Relaxed structures: I-42m Ag2ZnSnS4(103) on I-42d AgAlS2(103)

1 cell of Ag2ZnSnS4(103) on 1 of AgAlS2(103), with [010] along [010]; the film is strained by +4.7% and −2.0% in the plane and −1.8% along its normal. The learned potential PET-MAD placed the film on the substrate, for up to three pairs of terminations. DFT then relaxed up to 6 Å on each side of the interface, with the rest of the substrate held and the rest of the film rigid, and the same atoms of each slab alone.

The interface (28 Ag, 14 Al, 56 S, 7 Sn and 7 Zn atoms), relaxed in r2SCAN+rVV10:
112
Lattice="5.7075 0 0 -2.8537 9.9851 0 0 0 56" pbc="T T F"
S 4.802 2.628 6.941
S 1.417 8.482 7.372
Ag 3.002 3.987 7.607
Ag 3.39 0.79 7.916
S 1.149 4.982 8.728
Al 0.466 7.095 8.66
Al -0.05 3.003 8.917
S 1.4 1.317 9.471
Ag 2.613 9.203 9.472
S -1.195 7.44 10.104
Ag 2.955 5.45 10.522
S 4.313 3.328 10.738
Al 2.821 1.688 11.184
S 1.21 9.811 11.566
Al 0 7.956 11.957
S 1.427 6.265 12.438
Ag 0 4.165 12.676
S 1.678 2.28 13.043
Ag 0 0.396 13.41
S -1.427 8.281 13.648
Al 2.854 6.612 14.145
S 4.029 4.727 14.512
Al 2.854 2.843 14.879
S 4.281 1.174 15.376
Ag 0 9.059 15.613
S 1.679 7.174 15.981
Ag 0 5.289 16.348
S 1.427 3.189 16.585
Al 0 1.52 17.082
S -1.678 9.621 17.449
Al 2.854 7.736 17.816
S -1.427 6.067 18.313
Ag 2.854 3.967 18.551
S 4.532 2.083 18.918
Ag 2.854 0.198 19.285
S 1.427 8.083 19.523
Al 0 6.414 20.019
S 1.175 4.529 20.387
Al 0 2.645 20.754
S 1.427 0.976 21.25
Ag 2.84 8.865 21.496
S -1.167 6.987 21.864
Ag 2.838 5.132 22.217
S 4.247 3.007 22.422
Al 2.847 1.323 22.968
S 1.187 9.437 23.349
Al -0.007 7.568 23.709
S 1.414 5.871 24.204
Ag -0.019 3.751 24.326
S 1.704 1.97 24.787
Ag -0.03 0.159 25.257
S -1.509 7.925 25.373
Al 2.868 6.191 25.881
S 4.165 4.369 26.285
Al 2.892 2.447 26.664
S 4.205 0.771 27.173
Ag -0.03 8.741 27.201
S 1.557 6.62 27.725
Zn 0.036 4.704 28.06
S 1.445 2.928 28.306
Ag 0.308 0.807 28.951
S -1.247 8.702 29.435
Sn 3.008 6.814 29.758
S -1.309 4.855 29.968
Ag 2.881 2.772 30.372
S 4.375 0.793 30.96
Zn 0.137 8.937 31.32
S 1.474 7.011 31.608
Ag 0.104 4.91 32.071
S 1.585 2.936 32.578
Sn 0.1 1.038 32.884
S -1.296 9.102 33.174
Ag 2.957 7.089 33.69
S -1.351 5.037 34.151
Zn 2.946 3.185 34.479
S 4.358 1.337 34.809
Ag 0.108 9.267 35.27
S 1.551 7.253 35.788
Sn 0.1 5.327 36.075
S 1.557 3.405 36.365
Ag 0.103 1.392 36.882
S -1.351 9.325 37.343
Zn 2.946 7.474 37.67
S -1.349 5.625 38.001
Ag 2.962 3.57 38.462
S 4.405 1.557 38.979
Sn 0.1 9.615 39.267
S 1.557 7.693 39.557
Ag 0.103 5.681 40.073
S 1.503 3.629 40.534
Zn 0.092 1.777 40.861
S -1.349 9.914 41.192
Ag 2.962 7.859 41.653
S -1.303 5.845 42.17
Sn 2.953 3.918 42.458
S 4.411 1.997 42.748
Ag 0.103 9.969 43.264
S 1.503 7.917 43.725
Zn 0.092 6.059 44.049
S 1.49 4.193 44.391
Ag 0.098 2.14 44.906
S 1.564 0.114 45.342
Sn 2.944 8.197 45.67
S -1.4 6.193 45.873
Ag 2.667 4.335 46.701
S 4.19 2.251 46.879
Zn 3.001 0.188 47.245
Ag 0.438 6.285 47.521
S 1.643 8.471 47.655
Sn 0.488 2.35 48.19
S 1.304 4.441 48.844
S 1.607 0.517 49.066

The slab of I-42d AgAlS2(103) alone (14 Ag, 14 Al and 28 S atoms), relaxed in r2SCAN+rVV10:
56
Lattice="5.7075 0 0 -2.8537 9.9851 0 0 0 33.6" pbc="T T F"
S 4.802 2.628 6.511
S 1.417 8.482 6.942
Ag 3.002 3.987 7.177
Ag 3.39 0.79 7.486
Al 0.466 7.095 8.23
S 1.149 4.982 8.298
Al -0.05 3.003 8.487
S 1.4 1.317 9.041
Ag 2.613 9.203 9.042
S -1.195 7.44 9.674
Ag 2.955 5.45 10.092
S 4.313 3.328 10.308
Al 2.821 1.688 10.754
S 1.21 9.811 11.136
Al 0 7.956 11.528
S 1.427 6.265 12.009
Ag 0 4.165 12.246
S 1.678 2.28 12.613
Ag 0 0.396 12.981
S -1.427 8.281 13.218
Al 2.854 6.612 13.715
S 4.029 4.727 14.082
Al 2.854 2.843 14.449
S 4.281 1.174 14.946
Ag 0 9.059 15.184
S 1.679 7.174 15.551
Ag 0 5.289 15.918
S 1.427 3.189 16.156
Al 0 1.52 16.652
S -1.678 9.621 17.02
Al 2.854 7.736 17.387
S -1.427 6.067 17.883
Ag 2.854 3.967 18.121
S 4.532 2.083 18.488
Ag 2.854 0.198 18.855
S 1.427 8.083 19.093
Al 0 6.414 19.59
S 1.175 4.529 19.957
Al 0 2.645 20.324
S 1.427 0.976 20.821
Ag 2.878 8.851 21.033
S -1.182 6.958 21.43
Ag 2.816 5.096 21.866
S 4.279 2.992 22.049
Al 2.842 1.305 22.537
S 1.221 9.422 22.869
Al -0.037 7.612 23.277
S 1.261 5.778 23.769
Ag -0.124 3.597 24.203
S 1.704 1.821 24.397
Al 3.157 5.993 24.863
S -1.499 7.903 24.947
Ag 5.363 0.023 25.013
Al 3.361 2.209 25.859
S 3.999 4.367 26.064
S 4.365 0.831 27.075

The strained slab of I-42m Ag2ZnSnS4(103) alone (14 Ag, 28 S, 7 Sn and 7 Zn atoms), relaxed in r2SCAN+rVV10:
56
Lattice="5.7075 0 0 -2.8537 9.9851 0 0 0 34.56" pbc="T T F"
S 1.859 6.382 6.572
S 1.436 2.641 6.866
Ag 0.218 7.923 7.2
Zn 0.594 4.592 7.412
Ag -0.023 1.44 8.252
S -1.492 8.931 8.431
Sn 3.056 6.796 8.651
S -1.28 4.785 8.824
Ag 2.572 2.868 9.074
S 4.181 0.849 10
Zn 0.093 8.86 10.215
S 1.484 6.99 10.519
Ag 0.081 4.882 10.957
S 1.582 2.916 11.493
Sn 0.097 1.004 11.807
S -1.3 9.068 12.097
Ag 2.954 7.055 12.613
S -1.354 5.003 13.074
Zn 2.943 3.151 13.401
S 4.355 1.303 13.732
Ag 0.105 9.233 14.193
S 1.548 7.22 14.711
Sn 0.097 5.293 14.998
S 1.554 3.371 15.288
Ag 0.1 1.359 15.805
S -1.354 9.291 16.266
Zn 2.943 7.44 16.593
S -1.352 5.592 16.924
Ag 2.959 3.537 17.385
S 4.402 1.523 17.902
Sn 0.097 9.581 18.189
S 1.554 7.66 18.48
Ag 0.1 5.647 18.996
S 1.5 3.595 19.457
Zn 0.089 1.743 19.784
S -1.352 9.88 20.115
Ag 2.959 7.825 20.576
S -1.306 5.811 21.093
Sn 2.95 3.885 21.381
S 4.408 1.963 21.671
Ag 0.1 9.936 22.187
S 1.5 7.883 22.648
Zn 0.089 6.025 22.972
S 1.487 4.16 23.314
Ag 0.095 2.106 23.829
S 1.561 0.08 24.265
Sn 2.941 8.163 24.593
S -1.403 6.159 24.796
Ag 2.664 4.302 25.624
S 4.187 2.217 25.802
Zn 2.998 0.154 26.168
Ag 0.435 6.251 26.444
S 1.64 8.438 26.578
Sn 0.485 2.316 27.113
S 1.301 4.408 27.767
S 1.604 0.483 27.988

The interface (28 Ag, 14 Al, 56 S, 7 Sn and 7 Zn atoms), relaxed in r2SCAN+rVV10:
112
Lattice="5.7075 0 0 -2.8537 9.9851 0 0 0 56" pbc="T T F"
S 1.427 3.585 6.628
S 1.149 0.005 7.633
Al 0.502 2.16 7.842
Ag 2.536 4.278 8.677
S -1.508 6.455 8.768
Al 3.166 8.375 8.861
S 4.541 2.518 9.316
Ag 2.708 0.746 9.523
S 1.262 8.58 9.955
Al -0.033 6.737 10.417
S 1.216 4.922 10.816
Al -0.022 3.061 11.161
S 1.419 1.375 11.653
Ag 2.852 9.237 11.844
S -1.183 7.368 12.278
Ag 2.854 5.487 12.644
S 4.281 3.387 12.881
Al 2.854 1.718 13.378
S 1.175 9.819 13.745
Al 0 7.934 14.112
S 1.427 6.265 14.609
Ag 0 4.165 14.847
S 1.678 2.28 15.214
Ag 0 0.396 15.581
S -1.427 8.281 15.819
Al 2.854 6.612 16.315
S 4.029 4.727 16.683
Al 2.854 2.843 17.05
S 4.281 1.174 17.546
Ag 0 9.059 17.784
S 1.679 7.174 18.151
Ag 0 5.289 18.518
S 1.427 3.189 18.756
Al 0 1.52 19.253
S -1.678 9.621 19.62
Al 2.854 7.736 19.987
S -1.427 6.067 20.484
Ag 2.854 3.967 20.721
S 4.532 2.083 21.089
Ag 2.854 0.198 21.456
S 1.427 8.083 21.694
Al -0.014 6.427 22.21
S 1.15 4.53 22.549
Al -0.007 2.625 22.93
S 1.423 0.951 23.373
Ag 2.831 8.868 23.672
S -1.161 6.998 24.094
Ag 2.91 5.055 24.277
S 4.261 2.962 24.616
Al 2.766 1.339 25.149
S 1.17 9.449 25.518
Al 0.063 7.559 25.905
S 1.498 5.852 26.283
Ag -0.057 3.792 26.576
S 1.603 1.93 26.903
Ag 0.085 0.032 27.211
S -1.228 7.959 27.781
Sn 2.907 6.071 28.271
S 4.231 4.156 28.609
Ag 2.896 2.032 29
S 4.442 0.1 29.399
Zn 0.136 8.321 29.772
S 1.458 6.44 30.157
Ag 0.14 4.325 30.532
S 1.534 2.286 31.11
Sn 0.092 0.366 31.381
S -1.308 8.415 31.6
Ag 2.991 6.38 32.214
S 4.346 4.3 32.628
Zn 2.936 2.453 32.978
S 4.325 0.576 33.294
Ag 0.075 8.506 33.755
S 1.518 6.493 34.272
Sn 0.066 4.566 34.56
S 1.524 2.644 34.85
Ag 0.069 0.632 35.366
S -1.384 8.564 35.827
Zn 2.912 6.713 36.154
S -1.383 4.864 36.485
Ag 2.928 2.809 36.946
S 4.371 0.796 37.463
Sn 0.066 8.854 37.751
S 1.524 6.933 38.041
Ag 0.069 4.92 38.557
S 1.469 2.868 39.019
Zn 0.058 1.016 39.346
S -1.383 9.153 39.676
Ag 2.928 7.098 40.138
S -1.336 5.084 40.655
Sn 2.92 3.157 40.942
S 4.377 1.236 41.232
Ag 0.069 9.208 41.749
S 1.469 7.156 42.21
Zn 0.058 5.305 42.537
S 1.471 3.456 42.868
Ag 0.075 1.401 43.329
S -1.336 9.373 43.846
Sn 2.92 7.446 44.134
S -1.33 5.524 44.424
Ag 2.88 3.555 45
S 4.303 1.468 45.425
Zn 0.061 9.579 45.721
S 1.291 7.601 45.939
Ag -0.336 5.595 46.838
S 1.527 3.681 47.129
Sn 0.162 1.665 47.297
S -1.525 9.517 47.51
Ag 2.826 7.033 47.672
Zn 3.405 3.875 48.531
Ag 3.039 0.538 48.742
S -1.439 5.816 49.065
S 4.673 2.083 49.374

The slab of I-42d AgAlS2(103) alone (14 Ag, 14 Al and 28 S atoms), relaxed in r2SCAN+rVV10:
56
Lattice="5.7075 0 0 -2.8537 9.9851 0 0 0 33.6" pbc="T T F"
S 1.427 3.585 6.519
S 1.149 0.005 7.525
Al 0.502 2.16 7.733
Ag 2.536 4.278 8.569
S -1.508 6.455 8.659
Al 3.166 8.375 8.752
S 4.541 2.518 9.207
Ag 2.708 0.746 9.414
S 1.262 8.58 9.846
Al -0.033 6.737 10.308
S 1.216 4.922 10.707
Al -0.022 3.061 11.052
S 1.419 1.375 11.544
Ag 2.852 9.237 11.735
S -1.183 7.368 12.169
Ag 2.854 5.487 12.535
S 4.281 3.387 12.773
Al 2.854 1.718 13.269
S 1.175 9.819 13.636
Al 0 7.934 14.004
S 1.427 6.265 14.5
Ag 0 4.165 14.738
S 1.678 2.28 15.105
Ag 0 0.396 15.472
S -1.427 8.281 15.71
Al 2.854 6.612 16.206
S 4.029 4.727 16.574
Al 2.854 2.843 16.941
S 4.281 1.174 17.438
Ag 0 9.059 17.675
S 1.679 7.174 18.042
Ag 0 5.289 18.41
S 1.427 3.189 18.647
Al 0 1.52 19.144
S -1.678 9.621 19.511
Al 2.854 7.736 19.878
S -1.427 6.067 20.375
Ag 2.854 3.967 20.613
S 4.532 2.083 20.98
Ag 2.854 0.198 21.347
S 1.427 8.083 21.585
Al -0.001 6.396 22.068
S 1.206 4.539 22.462
Al -0.027 2.674 22.834
S 1.455 1.029 23.289
Ag 2.936 8.898 23.526
S -1.188 6.912 23.933
S 4.263 3.043 24.554
Ag 2.622 5.098 24.567
Al 2.796 1.369 25.104
S 1.142 9.379 25.329
Al 0.458 7.266 25.377
Ag 0.511 3.59 26.119
Ag 0.141 0.377 26.452
S 1.437 5.876 26.646
S 1.941 1.761 27.081

The strained slab of I-42m Ag2ZnSnS4(103) alone (14 Ag, 28 S, 7 Sn and 7 Zn atoms), relaxed in r2SCAN+rVV10:
56
Lattice="5.7075 0 0 -2.8537 9.9851 0 0 0 34.56" pbc="T T F"
S -1.282 7.936 6.586
S 4.116 4.011 6.804
Sn 3.312 6.107 7.475
S 1.617 9.963 7.968
Ag 3.271 2.152 8.124
Zn 0.105 8.288 8.404
S 1.297 6.208 8.764
Ag -0.22 4.106 8.925
S 1.418 2.26 9.746
Sn 0.052 0.256 9.97
S -1.332 8.341 10.303
Ag 2.902 6.291 10.73
S 4.32 4.259 11.24
Zn 2.907 2.4 11.582
S 4.322 0.539 11.911
Ag 0.072 8.469 12.372
S 1.515 6.456 12.889
Sn 0.063 4.529 13.177
S 1.521 2.607 13.467
Ag 0.067 0.595 13.983
S -1.387 8.527 14.444
Zn 2.91 6.676 14.771
S 4.322 4.827 15.102
Ag 2.926 2.772 15.563
S 4.369 0.759 16.081
Sn 0.064 8.817 16.368
S 1.521 6.896 16.658
Ag 0.067 4.883 17.174
S 1.467 2.831 17.636
Zn 0.056 0.979 17.963
S -1.385 9.116 18.293
Ag 2.926 7.061 18.755
S -1.339 5.048 19.272
Sn 2.917 3.121 19.559
S 4.375 1.199 19.849
Ag 0.067 9.171 20.366
S 1.467 7.119 20.827
Zn 0.056 5.268 21.154
S 1.469 3.419 21.485
Ag 0.072 1.364 21.946
S -1.339 9.336 22.463
Sn 2.917 7.409 22.751
S -1.333 5.487 23.041
Ag 2.878 3.518 23.617
S 4.301 1.431 24.042
Zn 0.059 9.542 24.338
S 1.289 7.564 24.556
Ag -0.338 5.558 25.455
S 1.524 3.644 25.746
Sn 0.159 1.628 25.914
S -1.527 9.48 26.127
Ag 2.823 6.997 26.29
Zn 3.403 3.838 27.148
Ag 3.037 0.501 27.359
S -1.442 5.779 27.682
S 4.671 2.046 27.991

The interface (28 Ag, 14 Al, 56 S, 7 Sn and 7 Zn atoms), relaxed in r2SCAN+rVV10:
112
Lattice="5.7075 0 0 -2.8537 9.9851 0 0 0 56" pbc="T T F"
S 4.802 2.628 6.902
S 1.417 8.482 7.332
Ag 3.002 3.987 7.567
Ag 3.39 0.79 7.876
Al 0.466 7.095 8.62
S 1.149 4.982 8.688
Al -0.05 3.003 8.878
S 1.4 1.317 9.431
Ag 2.613 9.203 9.432
S -1.195 7.44 10.064
Ag 2.955 5.45 10.482
S 4.313 3.328 10.699
Al 2.821 1.688 11.144
S 1.21 9.811 11.526
Al 0 7.956 11.918
S 1.427 6.265 12.399
Ag 0 4.165 12.636
S 1.678 2.28 13.004
Ag 0 0.396 13.371
S -1.427 8.281 13.608
Al 2.854 6.612 14.105
S 4.029 4.727 14.472
Al 2.854 2.843 14.839
S 4.281 1.174 15.336
Ag 0 9.059 15.574
S 1.679 7.174 15.941
Ag 0 5.289 16.308
S 1.427 3.189 16.546
Al 0 1.52 17.042
S -1.678 9.621 17.41
Al 2.854 7.736 17.777
S -1.427 6.067 18.273
Ag 2.854 3.967 18.511
S 4.532 2.083 18.878
Ag 2.854 0.198 19.245
S 1.427 8.083 19.483
Al 0 6.414 19.98
S 1.175 4.529 20.347
Al 0 2.645 20.714
S 1.427 0.976 21.211
Ag 2.81 8.871 21.475
S -1.142 7.031 21.836
Ag 2.888 5.165 22.113
S 4.229 3.006 22.367
Al 2.852 1.299 22.925
S 1.22 9.452 23.362
Al -0.012 7.603 23.717
S 1.455 5.894 24.103
Ag 0.036 3.802 24.176
S 1.658 1.965 24.717
Ag 0.059 0.043 25.424
S -1.349 7.899 25.509
Al 2.881 6.283 25.776
S 4.146 4.325 26.149
Al 2.93 2.312 26.541
S 3.96 0.515 27.079
S 1.628 6.715 27.645
Sn 0.128 4.795 27.997
S 1.456 2.782 28.253
Ag 0.228 0.496 28.561
S -1.111 8.593 29.06
Zn 3.091 6.954 29.602
S -1.323 4.974 29.89
Ag 3.091 2.817 30.25
S 4.558 0.848 30.804
Sn 0.173 8.972 31.061
S 1.617 7.028 31.386
Ag 0.236 4.977 31.927
S 1.613 2.913 32.343
Zn 0.189 1.058 32.698
S -1.257 9.192 33.017
Ag 3.054 7.137 33.478
S -1.211 5.123 33.995
Sn 3.045 3.196 34.283
S 4.503 1.275 34.573
Ag 0.195 9.247 35.089
S 1.595 7.195 35.551
Zn 0.184 5.343 35.878
S 1.597 3.495 36.209
Ag 0.2 1.44 36.67
S -1.211 9.412 37.187
Sn 3.045 7.485 37.474
S -1.204 5.563 37.765
Ag 3.049 3.551 38.281
S 4.449 1.498 38.742
Zn 0.184 9.632 39.069
S 1.597 7.784 39.4
Ag 0.2 5.729 39.861
S 1.643 3.715 40.378
Sn 0.192 1.788 40.666
S -1.204 9.852 40.956
Ag 3.049 7.839 41.472
S -1.259 5.787 41.933
Zn 3.038 3.935 42.261
S 4.45 2.087 42.591
Ag 3.054 0.032 43.052
S 1.643 8.004 43.57
Sn 0.192 6.077 43.857
S 1.649 4.155 44.147
Ag 0.152 2.186 44.724
S 1.575 0.098 45.148
Zn 3.041 8.21 45.445
S -1.437 6.232 45.662
Ag 2.644 4.225 46.561
S 4.506 2.312 46.852
Sn 3.141 0.295 47.02
S 1.454 8.148 47.233
Ag 0.098 5.664 47.396
Zn 0.677 2.506 48.254
Ag -2.543 9.153 48.465
S 1.54 4.447 48.788
S 1.945 0.713 49.098
